Relaxed crystal structures

TmHI2 (P63/mmc), relaxed in rev-vdW-DF2:
{"group": "P6_3/mmc", "cell": {"a": 3.918, "c": 15.339}, "sites": [["Tm", "2b", 0, 0, 0.25], ["H", "2c", "1/3", "2/3", 0.25], ["I", "4f", "1/3", "2/3", 0.6135]]}

ScHCl2 (P63/mmc), relaxed in rev-vdW-DF2:
{"group": "P6_3/mmc", "cell": {"a": 3.463, "c": 12.865}, "sites": [["Sc", "2b", 0, 0, 0.25], ["H", "2c", "1/3", "2/3", 0.25], ["Cl", "4f", "1/3", "2/3", 0.618]]}

DyHCl2 (P63/mmc), relaxed in rev-vdW-DF2:
{"group": "P6_3/mmc", "cell": {"a": 3.719, "c": 12.925}, "sites": [["Dy", "2b", 0, 0, 0.25], ["H", "2c", "1/3", "2/3", 0.25], ["Cl", "4f", "1/3", "2/3", 0.6144]]}

ScHBr2 (P63/mmc), relaxed in rev-vdW-DF2:
{"group": "P6_3/mmc", "cell": {"a": 3.583, "c": 13.821}, "sites": [["Sc", "2b", 0, 0, 0.25], ["H", "2c", "1/3", "2/3", 0.25], ["Br", "4f", "1/3", "2/3", 0.6168]]}

ScCl3 (R-3), relaxed in rev-vdW-DF2:
{"group": "R-3", "cell": {"a": 6.349, "c": 17.626}, "sites": [["Sc", "6c", 0, 0, 0.3334], ["Cl", "18f", 0.3558, 0.0004, 0.0803]]}

ScHI2 (P63/mmc), relaxed in rev-vdW-DF2:
{"group": "P6_3/mmc", "cell": {"a": 3.791, "c": 15.107}, "sites": [["Sc", "2b", 0, 0, 0.25], ["H", "2c", "1/3", "2/3", 0.25], ["I", "4f", "1/3", "2/3", 0.6166]]}
